Crystal record: Ta2W4Ga5B3 (C2)

Ta2W4Ga5B3 was built from TaW2B4 (Immm; itself a constructed crystal) by replacing 62.5% of the B by Ga in an ordered pattern.

Structure relaxed by r2SCAN in the program VASP. Relaxed separately: the machine-learned potential PET-OMAD-S.

Computing times, on virtual CPUs of a shared Intel Xeon server
Method | k-points | One run
r2SCAN (VASP) | 7×7×7 | not given
r2SCAN (GPAW) | 7×7×7 | 9.3 min on 8 CPUs
SCAN+rVV10 (VASP) | 7×7×7 | not given
PET-OMAD-S | n/a | under 1 s on 1 CPU
One run is the wall time to compute the 14-atom cell from scratch, at fixed geometry with those k-points, plus any analysis of its bands, orbitals and charges, which differs between methods.

An atom moved by 1.0 Å as the cell relaxed, so its bonds may not be those that it was built with. The density of states is a broadened average over interpolated bands, and can be 20% or more from the value at the Fermi level itself.

The crystal is monoclinic (C2). Its primitive cell in fractional coordinates:
a, b, c = 5.219, 4.815, 8.163 Å; α, β, γ = 89.73°, 71.36°, 89.17°
Ga 0.9296 0.5 0.1408
Ga 0.9393 0.7774 0.3787
Ga 0.682 0.2226 0.3787
Ga 0.5329 0.7331 0.6527
Ga 0.8144 0.2669 0.6527
B 0.4569 0 0.0863
B 0.5666 0 0.8667
B 0.0574 0.5 0.8851
Ta 0.0107 0 0.9786
Ta 0.5073 0.5 0.9855
W 0.0267 0.7586 0.6711
W 0.3022 0.2414 0.6711
W 0.4601 0.7477 0.3261
W 0.2138 0.2523 0.3261

At 0 K, PET-OMAD-S finds it unstable, with imaginary vibration at the zone centre (down to 57i cm⁻¹). In r2SCAN it is unstable against its elements.

Formation energy (eV/atom): r2SCAN gives 0.171, PET-OMAD-S gives 0.128
Volume per atom (Å³): r2SCAN gives 13.88, PET-OMAD-S gives 13.66
Density of states within 0.4 eV of E_F (states/eV per atom): r2SCAN gives 0.43

It has no band gap in r2SCAN, and the states at the Fermi level are mainly W d and Ta d.